Relaxed structures from a DFT study of interstitial H in a stack of monoclinic HfO2(010) between Mo(110) electrodes with 5.6 more O per nm²

They can include metastable forms and reference structures, such as a clean host or a free molecule. Learned potentials proposed many of the starting structures, and made any amorphous part.

A periodic cell (HHf56Mo75O124), relaxed in r2SCAN:
256
Lattice="10.59 0 0 -1.6816 10.0883 0 -0.1836 -0.7258 30.254" pbc="T T T"
Mo 4.971 2.485 0.041
Mo 7.86 5.642 0.001
Mo 7.558 0.493 0.095
Mo 7.629 3.089 0.082
Mo -0.216 3.837 0.113
Mo -0.068 6.455 0.06
Mo 8.113 8.348 0.057
Mo 0.188 9.113 0.106
Mo 6.169 1.388 2.136
Mo 3.744 3.439 2.128
Mo 3.987 6.123 2.113
Mo 4.219 8.788 2.104
Mo 6.981 9.496 2.141
Mo 0.766 0.046 2.151
Mo 3.473 0.722 2.156
Mo 8.955 2.094 2.228
Mo 1.018 2.717 2.164
Mo 6.442 4.109 2.231
Mo 9.129 4.777 2.238
Mo 1.288 5.448 2.207
Mo 6.657 6.785 2.201
Mo -1.187 7.421 2.214
Mo 1.52 8.101 2.197
Mo 7.414 0.41 4.364
Mo 10.11 1.073 4.388
Mo 2.246 1.751 4.37
Mo 4.941 2.421 4.356
Mo 7.658 3.101 4.377
Mo -0.2 3.772 4.421
Mo 2.513 4.461 4.376
Mo 5.189 5.111 4.391
Mo 7.925 5.782 4.422
Mo 0.046 6.449 4.426
Mo 2.765 7.138 4.388
Mo 5.474 7.798 4.374
Mo 8.194 8.474 4.416
Mo 0.3 9.137 4.406
Mo 3.022 9.815 4.353
Mo 6.199 1.398 6.511
Mo 1.066 2.776 6.54
Mo 6.407 4.095 6.541
Mo 0.767 0.039 6.644
Mo 3.489 0.752 6.573
Mo 8.922 2.073 6.593
Mo 3.727 3.448 6.622
Mo 9.172 4.777 6.615
Mo 6.672 6.785 6.62
Mo 1.511 8.136 6.61
Mo 4.238 8.811 6.572
Mo 6.957 9.454 6.601
Mo 1.274 5.469 6.667
Mo 3.965 6.138 6.652
Mo -1.202 7.43 6.683
Mo 3.038 9.817 8.579
Mo 7.418 0.369 8.743
Mo 10.203 1.29 8.661
Mo 5.051 2.378 8.703
Mo 7.598 2.973 8.669
Mo 7.86 5.625 8.725
Mo 0.236 9.194 8.739
Mo 2.26 1.737 8.773
Mo -0.185 3.894 8.85
Mo 2.446 4.296 8.826
Mo 5.27 5.093 8.809
Mo 5.447 7.823 8.841
Mo 0.076 6.539 8.926
Mo 2.704 7.253 8.885
Mo 8.001 8.442 8.908
O 9.26 0.127 9.983
O 3.578 5.45 10.074
O 9.431 5.406 10.206
O -0.969 8.122 10.273
O 2.096 0.243 10.647
O -0.206 2.531 10.557
O 2.443 2.923 10.568
O 6.523 5.259 10.613
O 4.09 7.907 10.59
O 6.799 7.872 10.585
O 7.78 2.906 10.685
O 1.365 7.115 10.655
O 5.155 2.452 10.758
O 6.977 0.39 10.953
H 6.221 1.01 10.968
Hf 8.083 6.438 11.494
Hf 3.572 1.455 11.555
Hf 8.873 1.45 11.564
Hf 2.925 6.45 11.734
Hf 0.282 8.657 11.9
Hf 0.982 3.464 11.969
Hf 6.341 3.656 11.972
Hf 5.48 8.646 12.036
O 2.055 9.703 12.505
O 2.631 4.69 12.646
O 7.987 4.802 12.723
O 7.182 9.775 12.674
O -1.183 7.351 12.898
O 2.23 2.205 13.072
O -0.411 2.258 13.062
O 7.542 2.296 13.142
O 6.753 7.297 13.124
O 4.127 7.363 13.123
O 4.859 2.299 13.158
O 1.493 7.347 13.183
O 0.076 4.755 13.328
O 5.319 4.81 13.369
O -0.659 9.761 13.404
O 6.279 -0.3 13.53
Hf 3.672 3.695 14.144
Hf 8.969 3.704 14.124
Hf 8.172 8.71 14.08
Hf 2.862 8.766 14.179
Hf 0.16 6.443 14.546
Hf 0.971 1.363 14.595
Hf 6.259 1.443 14.597
Hf 5.47 6.455 14.607
O 9.844 0.34 15.227
O 4.498 0.395 15.244
O 9.027 5.41 15.24
O 3.721 5.419 15.255
O 2.398 2.792 15.591
O 7.706 2.821 15.626
O -1.045 7.84 15.642
O 6.894 7.858 15.614
O -0.238 2.803 15.677
O 5.041 2.841 15.734
O 1.591 7.863 15.656
O 4.236 7.858 15.71
O 1.077 5.397 16.017
O 1.884 0.362 16.09
O 7.173 0.389 16.102
O 6.38 5.394 16.056
Hf 8.931 1.421 16.719
Hf 2.804 6.471 16.738
Hf 8.107 6.471 16.721
Hf 3.625 1.439 16.757
Hf 1.047 3.676 17.151
Hf 6.354 3.672 17.181
Hf 0.222 8.703 17.16
Hf 5.521 8.73 17.168
O 3.642 -0.316 17.831
O 8.949 -0.316 17.816
O 2.791 4.72 17.816
O 8.097 4.732 17.823
O -0.371 2.288 18.194
O 4.922 2.283 18.227
O -1.205 7.34 18.182
O 4.084 7.335 18.214
O 2.268 2.294 18.275
O 7.576 2.286 18.281
O 1.44 7.323 18.289
O 6.738 7.33 18.274
O 0.153 4.732 18.642
O 1.007 -0.325 18.671
O 6.299 -0.327 18.68
O 5.443 4.734 18.66
Hf 3.703 3.693 19.324
Hf 9.002 3.684 19.311
Hf 2.864 8.725 19.323
Hf 8.165 8.726 19.314
Hf 0.993 1.412 19.751
Hf 6.294 1.419 19.76
Hf 0.159 6.458 19.76
Hf 5.446 6.476 19.752
O 4.552 0.368 20.427
O 9.843 0.375 20.407
O 3.702 5.428 20.411
O 9 5.427 20.398
O 2.427 2.805 20.794
O 7.719 2.817 20.78
O 1.582 7.863 20.796
O 6.873 7.871 20.784
O -0.223 2.815 20.86
O 5.069 2.814 20.869
O -1.063 7.857 20.866
O 4.227 7.853 20.895
O 1.067 5.412 21.243
O 6.353 5.428 21.237
O 1.902 0.377 21.259
O 7.202 0.376 21.255
Hf 3.644 1.418 21.911
Hf 8.941 1.434 21.905
Hf 2.799 6.478 21.925
Hf 8.09 6.483 21.898
Hf 1.068 3.66 22.337
Hf 6.354 3.689 22.324
Hf 0.227 8.721 22.345
Hf 5.506 8.728 22.354
O 3.638 -0.304 23.043
O 8.938 -0.298 23.021
O 2.805 4.729 22.997
O 8.098 4.74 22.967
O -0.351 2.275 23.376
O 4.925 2.287 23.373
O 7.577 2.296 23.418
O 1.434 7.332 23.431
O 4.07 7.348 23.43
O 6.724 7.336 23.435
O -1.211 7.353 23.382
O 2.287 2.286 23.478
O 6.262 -0.302 23.824
O 0.163 4.73 23.806
O 5.446 4.73 23.825
O 1.03 -0.309 23.859
Hf 3.701 3.681 24.483
Hf 9.004 3.699 24.455
Hf 2.873 8.766 24.537
Hf 8.188 8.755 24.476
Hf 6.273 1.451 24.91
Hf 0.167 6.441 24.908
Hf 5.458 6.453 24.936
Hf 1.034 1.4 24.993
O 3.733 5.366 25.63
O 9.009 5.43 25.567
O 9.956 0.321 25.691
O 4.612 0.365 25.733
O 7.682 2.876 25.886
O 1.6 7.805 25.918
O 6.933 7.871 25.908
O -0.266 2.816 25.984
O 5.08 2.828 26.008
O 2.381 2.88 25.991
O -1.019 7.857 26.082
O 4.254 7.779 26.178
O 7.3 0.338 26.257
O 1.032 5.411 26.432
O 6.401 5.477 26.414
O 2.091 0.365 26.472
Hf 8.879 1.519 27.035
Hf 2.787 6.368 27.122
Hf 8.162 6.507 27.122
Hf 3.683 1.672 27.151
Hf 0.303 8.655 27.432
Hf 5.685 8.762 27.372
Hf 6.418 3.744 27.513
Hf 0.871 3.619 27.584
O 8.084 4.833 28.221
O 7.387 2.185 28.314
O 8.703 -0.091 28.384
O 1.974 7.802 28.442
O -0.461 2.233 28.488
O 2.165 2.346 28.512
O 4.721 3.062 28.498
O 2.146 4.943 28.533
O 6.803 7.385 28.48
O -0.886 7.208 28.639
O 3.943 0.479 28.831
O 4.215 6.068 28.822
O 1.097 -0.271 28.922
O 4.493 8.795 29.025
Mo 9.92 0.382 30.071
Mo 2.117 1.006 30.203
Mo 2.182 3.664 30.23
Mo 5.012 4.462 30.163
Mo 2.48 6.345 30.163
Mo 5.388 7.071 30.171
Mo 2.662 8.997 30.182

A periodic cell (HHf56Mo75O124), relaxed in r2SCAN:
256
Lattice="10.59 0 0 -1.6816 10.0883 0 -0.1836 -0.7258 30.254" pbc="T T T"
Mo 4.974 2.496 0.044
Mo 7.856 5.649 0.004
Mo 7.562 0.505 0.096
Mo 7.632 3.099 0.083
Mo -0.209 3.847 0.118
Mo -0.067 6.468 0.061
Mo 8.118 8.361 0.054
Mo 0.194 9.122 0.108
Mo 0.77 0.06 2.15
Mo 6.175 1.4 2.142
Mo 3.747 3.45 2.127
Mo 3.992 6.138 2.117
Mo 4.224 8.801 2.111
Mo 6.984 9.508 2.143
Mo 3.478 0.734 2.165
Mo 8.956 2.105 2.231
Mo 1.019 2.734 2.167
Mo 6.446 4.12 2.236
Mo 9.131 4.79 2.237
Mo 1.293 5.462 2.211
Mo 6.662 6.799 2.202
Mo -1.181 7.434 2.216
Mo 1.524 8.114 2.2
Mo 7.414 0.425 4.376
Mo 10.107 1.088 4.388
Mo 2.248 1.769 4.368
Mo 4.948 2.437 4.36
Mo 7.66 3.116 4.382
Mo -0.204 3.788 4.42
Mo 2.513 4.482 4.378
Mo 5.191 5.126 4.393
Mo 7.925 5.798 4.424
Mo 0.049 6.466 4.431
Mo 2.772 7.163 4.393
Mo 5.476 7.818 4.389
Mo 8.195 8.492 4.42
Mo 0.302 9.152 4.409
Mo 3.026 9.832 4.358
Mo 6.196 1.397 6.519
Mo 1.055 2.792 6.53
Mo 6.408 4.115 6.549
Mo 0.771 0.06 6.636
Mo 3.481 0.786 6.55
Mo 8.915 2.086 6.601
Mo 3.724 3.471 6.618
Mo 9.17 4.796 6.622
Mo 6.685 6.797 6.616
Mo 1.534 8.172 6.621
Mo 4.265 8.828 6.595
Mo 6.961 9.47 6.624
Mo 1.277 5.491 6.652
Mo 3.973 6.16 6.658
Mo -1.195 7.451 6.676
Mo 4.667 -0.171 8.649
Mo 10.205 1.328 8.676
Mo 5.03 2.448 8.685
Mo 7.587 2.965 8.696
Mo 7.865 5.643 8.726
Mo 0.258 9.226 8.735
Mo 7.398 0.397 8.829
Mo 2.226 1.771 8.753
Mo 2.403 4.329 8.812
Mo 5.276 5.12 8.827
Mo -0.198 3.93 8.862
Mo 0.089 6.582 8.947
Mo 2.738 7.273 8.879
Mo 5.469 7.797 8.864
Mo 8.016 8.459 8.898
O 9.378 0.103 9.983
O 3.534 5.458 10.044
O 9.426 5.443 10.199
O -0.905 8.139 10.2
H 4.761 0.16 10.412
O -0.249 2.558 10.539
O 2.397 2.892 10.531
O 2.11 0.251 10.633
O 6.524 5.271 10.598
O 1.406 7.161 10.633
O 4.158 7.817 10.573
O 6.843 7.874 10.583
O 5.005 2.797 10.665
O 7.76 2.935 10.683
O 7.091 0.353 10.931
Hf 3.675 1.426 11.454
Hf 8.818 1.409 11.543
Hf 8.047 6.416 11.539
Hf 2.936 6.447 11.749
Hf 0.291 8.682 11.919
Hf 0.99 3.413 11.978
Hf 6.325 3.616 11.983
Hf 5.487 8.735 11.994
O 2.622 4.675 12.619
O 1.979 9.733 12.603
O 8.882 -0.306 12.711
O 7.962 4.79 12.741
O -1.179 7.351 12.874
O -0.406 2.233 13.059
O 2.249 2.194 13.075
O 4.896 2.277 13.099
O 6.757 7.295 13.119
O 4.114 7.383 13.118
O 7.553 2.287 13.151
O 1.489 7.326 13.165
O 0.071 4.737 13.313
O 5.295 4.813 13.34
O -0.677 9.752 13.403
O 6.274 -0.303 13.544
Hf 3.673 3.669 14.11
Hf 8.977 3.678 14.116
Hf 8.172 8.698 14.087
Hf 2.855 8.767 14.175
Hf 0.161 6.422 14.534
Hf 0.98 1.357 14.582
Hf 6.269 1.429 14.597
Hf 5.46 6.457 14.581
O 9.859 0.325 15.246
O 3.705 5.403 15.227
O 9.03 5.396 15.231
O 4.522 0.388 15.268
O 2.403 2.786 15.59
O 7.713 2.811 15.631
O -1.039 7.822 15.636
O 1.592 7.851 15.649
O 6.893 7.851 15.617
O -0.233 2.795 15.674
O 5.044 2.839 15.705
O 4.241 7.837 15.717
O 1.076 5.387 16.012
O 6.375 5.389 16.039
O 1.896 0.351 16.079
O 7.187 0.378 16.101
Hf 3.627 1.434 16.747
Hf 8.938 1.41 16.715
Hf 2.811 6.458 16.72
Hf 8.107 6.46 16.706
Hf 1.05 3.667 17.143
Hf 6.355 3.67 17.163
Hf 0.225 8.695 17.15
Hf 5.523 8.718 17.163
O 3.636 -0.32 17.834
O 8.945 -0.321 17.825
O 2.795 4.713 17.809
O 8.095 4.727 17.816
O -0.369 2.282 18.195
O 4.924 2.282 18.214
O -1.206 7.333 18.177
O 4.083 7.327 18.216
O 2.269 2.29 18.276
O 7.575 2.284 18.281
O 1.441 7.316 18.283
O 6.739 7.321 18.274
O 0.153 4.726 18.638
O 1.006 -0.331 18.665
O 6.296 -0.333 18.675
O 5.444 4.729 18.655
Hf 3.704 3.689 19.315
Hf 9 3.68 19.302
Hf 2.863 8.72 19.313
Hf 8.166 8.719 19.306
Hf 0.993 1.407 19.744
Hf 6.295 1.414 19.75
Hf 0.158 6.453 19.749
Hf 5.445 6.471 19.744
O 4.553 0.364 20.425
O 9.846 0.368 20.41
O 3.701 5.421 20.409
O 8.998 5.423 20.394
O 2.429 2.803 20.794
O 7.72 2.815 20.78
O 1.583 7.86 20.794
O 6.874 7.868 20.784
O -0.222 2.811 20.859
O 5.071 2.81 20.865
O 4.228 7.848 20.896
O -1.061 7.85 20.866
O 1.067 5.411 21.241
O 6.353 5.425 21.237
O 1.904 0.374 21.258
O 7.204 0.374 21.252
Hf 3.646 1.416 21.903
Hf 8.944 1.432 21.898
Hf 2.8 6.476 21.917
Hf 8.091 6.48 21.891
Hf 1.07 3.658 22.33
Hf 6.356 3.686 22.317
Hf 0.228 8.718 22.337
Hf 5.507 8.726 22.347
O 3.639 -0.304 23.042
O 8.938 -0.298 23.021
O 2.806 4.729 22.996
O 8.099 4.739 22.966
O -0.35 2.274 23.377
O 4.926 2.287 23.372
O 7.578 2.296 23.42
O 1.435 7.332 23.431
O 4.07 7.347 23.432
O 6.725 7.336 23.436
O -1.211 7.352 23.383
O 2.288 2.286 23.48
O 6.264 -0.303 23.825
O 0.164 4.729 23.806
O 5.448 4.729 23.826
O 1.031 -0.311 23.859
Hf 9.004 3.699 24.45
Hf 3.702 3.683 24.477
Hf 2.873 8.768 24.53
Hf 8.187 8.756 24.47
Hf 6.274 1.452 24.906
Hf 0.167 6.441 24.902
Hf 5.457 6.454 24.931
Hf 1.033 1.401 24.986
O 3.733 5.366 25.632
O 9.009 5.43 25.568
O 9.956 0.322 25.692
O 4.612 0.367 25.734
O 7.684 2.879 25.888
O 1.601 7.808 25.918
O 6.933 7.874 25.909
O -0.264 2.817 25.984
O 5.082 2.83 26.009
O 2.381 2.883 25.995
O -1.018 7.856 26.086
O 4.256 7.78 26.183
O 7.3 0.344 26.262
O 1.032 5.415 26.433
O 6.402 5.482 26.417
O 2.092 0.369 26.474
Hf 8.883 1.523 27.034
Hf 3.685 1.676 27.146
Hf 2.788 6.374 27.119
Hf 8.161 6.509 27.117
Hf 0.305 8.658 27.426
Hf 5.687 8.765 27.369
Hf 6.421 3.747 27.509
Hf 0.877 3.621 27.575
O 8.085 4.841 28.226
O 7.394 2.193 28.32
O 8.705 -0.084 28.388
O 1.976 7.81 28.445
O -0.457 2.241 28.49
O 2.169 2.355 28.516
O 4.725 3.069 28.5
O 2.145 4.952 28.534
O 6.806 7.392 28.484
O -0.885 7.214 28.65
O 3.94 0.491 28.837
O 4.216 6.077 28.827
O 1.106 -0.265 28.923
O 4.497 8.803 29.028
Mo 9.927 0.39 30.07
Mo 2.134 1.012 30.196
Mo 2.183 3.676 30.228
Mo 5.015 4.476 30.164
Mo 2.479 6.358 30.163
Mo 5.39 7.082 30.172
Mo 2.669 9.01 30.185

A periodic cell (HHf56Mo75O124), relaxed in r2SCAN:
256
Lattice="10.59 0 0 -1.6816 10.0883 0 -0.1836 -0.7258 30.254" pbc="T T T"
Mo 4.974 2.489 0.047
Mo 7.866 5.648 0.004
Mo 7.567 0.498 0.094
Mo 7.632 3.089 0.086
Mo -0.209 3.834 0.118
Mo -0.063 6.457 0.072
Mo 8.119 8.343 0.052
Mo 0.197 9.114 0.112
Mo 6.172 1.394 2.144
Mo 3.748 3.443 2.132
Mo 3.988 6.127 2.121
Mo 4.223 8.794 2.111
Mo 6.985 9.5 2.143
Mo 0.768 0.049 2.153
Mo 3.479 0.726 2.162
Mo 8.957 2.099 2.235
Mo 1.023 2.722 2.171
Mo 6.445 4.115 2.235
Mo 9.133 4.781 2.243
Mo 1.294 5.451 2.217
Mo 6.659 6.791 2.205
Mo -1.18 7.424 2.221
Mo 1.524 8.107 2.201
Mo 7.417 0.415 4.377
Mo 10.112 1.082 4.392
Mo 2.252 1.758 4.373
Mo 4.948 2.421 4.355
Mo 7.663 3.106 4.379
Mo -0.198 3.781 4.435
Mo 2.509 4.465 4.388
Mo 5.192 5.113 4.397
Mo 7.925 5.788 4.429
Mo 0.046 6.457 4.431
Mo 2.768 7.146 4.402
Mo 5.477 7.806 4.38
Mo 8.192 8.485 4.418
Mo 0.301 9.146 4.41
Mo 3.026 9.814 4.36
Mo 6.204 1.399 6.508
Mo 6.408 4.098 6.549
Mo 0.766 0.051 6.635
Mo 3.496 0.755 6.577
Mo 8.914 2.085 6.599
Mo 1.052 2.786 6.559
Mo 3.735 3.449 6.625
Mo 9.159 4.785 6.631
Mo 6.668 6.789 6.614
Mo 1.52 8.144 6.62
Mo 4.249 8.829 6.601
Mo 6.952 9.459 6.617
Mo 1.274 5.463 6.698
Mo 3.966 6.148 6.655
Mo -1.2 7.449 6.666
Mo 3.059 9.84 8.628
Mo 10.195 1.308 8.668
Mo 5.034 2.381 8.706
Mo 7.597 2.962 8.697
Mo 7.852 5.652 8.726
Mo 0.245 9.215 8.728
Mo 7.411 0.415 8.832
Mo 2.269 1.734 8.77
Mo 2.537 4.28 8.794
Mo 5.282 5.102 8.836
Mo -0.17 3.905 8.927
Mo -0.034 6.619 8.911
Mo 2.685 7.277 8.885
Mo 5.437 7.782 8.855
Mo 8.019 8.442 8.905
O 9.3 0.09 9.961
O 3.581 5.463 10.069
H 0.971 4.657 10.182
O 9.334 5.486 10.203
O -0.936 8.173 10.241
O 4.063 7.927 10.536
O 2.176 0.227 10.626
O -0.232 2.463 10.556
O 2.438 2.852 10.559
O 6.503 5.266 10.621
O 1.376 7.114 10.632
O 6.794 7.864 10.571
O 5.037 2.741 10.695
O 7.781 2.957 10.696
O 7.011 0.372 10.939
Hf 8.798 1.407 11.548
Hf 3.672 1.458 11.515
Hf 8.013 6.428 11.561
Hf 2.921 6.443 11.744
Hf 0.304 8.668 11.905
Hf 0.978 3.417 11.954
Hf 6.332 3.621 11.991
Hf 5.463 8.745 11.983
O 2.078 9.694 12.505
O 2.62 4.676 12.623
O 7.203 9.771 12.685
O 7.958 4.8 12.76
O -1.185 7.349 12.885
O -0.407 2.235 13.06
O 2.27 2.185 13.064
O 4.898 2.284 13.128
O 6.747 7.308 13.127
O 4.119 7.379 13.094
O 7.555 2.283 13.158
O 1.489 7.336 13.172
O 0.073 4.734 13.315
O 5.299 4.813 13.355
O -0.643 9.75 13.402
O 6.3 -0.312 13.573
Hf 3.672 3.685 14.121
Hf 8.981 3.68 14.121
Hf 8.174 8.702 14.084
Hf 2.868 8.764 14.176
Hf 0.157 6.424 14.534
Hf 0.982 1.361 14.577
Hf 6.27 1.433 14.607
Hf 5.462 6.462 14.584
O 9.854 0.333 15.229
O 4.499 0.396 15.241
O 3.703 5.415 15.229
O 9.033 5.396 15.239
O 2.398 2.791 15.585
O 7.712 2.814 15.634
O -1.041 7.827 15.636
O 1.592 7.857 15.648
O 6.895 7.857 15.617
O -0.233 2.796 15.677
O 5.04 2.841 15.719
O 4.238 7.847 15.708
O 1.075 5.392 16.014
O 6.374 5.395 16.043
O 1.885 0.36 16.087
O 7.177 0.386 16.118
Hf 3.624 1.437 16.748
Hf 8.939 1.412 16.718
Hf 2.806 6.464 16.725
Hf 8.108 6.463 16.71
Hf 1.049 3.671 17.144
Hf 0.225 8.699 17.15
Hf 6.355 3.673 17.169
Hf 5.524 8.72 17.166
O 3.644 -0.32 17.825
O 8.952 -0.323 17.819
O 2.795 4.716 17.808
O 8.094 4.73 17.819
O -0.369 2.284 18.195
O 4.924 2.282 18.219
O -1.204 7.336 18.178
O 4.085 7.33 18.212
O 2.269 2.291 18.273
O 7.577 2.286 18.283
O 1.441 7.32 18.284
O 6.74 7.323 18.276
O 0.153 4.728 18.64
O 1.011 -0.331 18.67
O 6.302 -0.334 18.683
O 5.444 4.731 18.657
Hf 3.704 3.691 19.317
Hf 9.001 3.682 19.305
Hf 2.864 8.723 19.315
Hf 8.168 8.72 19.31
Hf 0.994 1.408 19.746
Hf 5.445 6.473 19.747
Hf 6.295 1.416 19.753
Hf 0.159 6.456 19.752
O 4.55 0.367 20.423
O 9.845 0.371 20.408
O 3.7 5.424 20.408
O 8.998 5.425 20.395
O 2.428 2.804 20.793
O 7.72 2.816 20.781
O 1.583 7.862 20.794
O 6.874 7.869 20.785
O -0.222 2.813 20.86
O 5.07 2.812 20.866
O 4.228 7.85 20.895
O -1.061 7.853 20.867
O 1.067 5.412 21.242
O 6.353 5.426 21.238
O 1.902 0.376 21.26
O 7.202 0.376 21.256
Hf 3.646 1.417 21.905
Hf 8.943 1.433 21.9
Hf 2.8 6.476 21.919
Hf 8.091 6.481 21.894
Hf 1.069 3.658 22.332
Hf 6.356 3.687 22.32
Hf 0.228 8.719 22.34
Hf 5.507 8.727 22.35
O 3.64 -0.304 23.042
O 8.939 -0.298 23.021
O 2.806 4.729 22.997
O 8.098 4.739 22.967
O -0.35 2.274 23.377
O 4.926 2.287 23.373
O 7.578 2.296 23.42
O 1.435 7.332 23.432
O 4.07 7.347 23.432
O 6.725 7.336 23.436
O -1.211 7.352 23.383
O 2.288 2.286 23.48
O 6.265 -0.304 23.827
O 0.163 4.729 23.806
O 5.447 4.729 23.826
O 1.032 -0.312 23.861
Hf 3.702 3.681 24.48
Hf 9.005 3.698 24.452
Hf 2.873 8.766 24.533
Hf 8.187 8.755 24.473
Hf 6.274 1.451 24.908
Hf 0.167 6.44 24.905
Hf 5.457 6.453 24.933
Hf 1.034 1.4 24.989
O 3.732 5.366 25.632
O 9.01 5.429 25.569
O 9.956 0.32 25.693
O 4.612 0.365 25.734
O 7.684 2.876 25.889
O 1.601 7.807 25.92
O 6.933 7.873 25.91
O -0.264 2.815 25.984
O 5.082 2.828 26.009
O 2.381 2.881 25.995
O -1.018 7.855 26.086
O 4.256 7.779 26.183
O 7.3 0.342 26.264
O 1.033 5.412 26.432
O 6.403 5.479 26.415
O 2.091 0.367 26.475
Hf 8.882 1.521 27.036
Hf 2.787 6.371 27.121
Hf 8.162 6.506 27.119
Hf 3.687 1.672 27.151
Hf 0.302 8.657 27.429
Hf 5.686 8.763 27.371
Hf 6.421 3.745 27.511
Hf 0.879 3.617 27.577
O 8.083 4.837 28.225
O 7.393 2.191 28.32
O 8.704 -0.088 28.392
O 1.972 7.805 28.447
O -0.456 2.239 28.488
O 2.171 2.35 28.516
O 4.727 3.065 28.5
O 2.143 4.948 28.536
O 6.804 7.387 28.483
O -0.889 7.213 28.65
O 3.945 0.484 28.837
O 4.216 6.071 28.825
O 1.105 -0.269 28.927
O 4.499 8.798 29.029
Mo 9.928 0.383 30.074
Mo 2.122 1.012 30.206
Mo 2.18 3.669 30.231
Mo 5.014 4.465 30.168
Mo 2.488 6.348 30.165
Mo 5.394 7.073 30.172
Mo 2.668 9.002 30.185
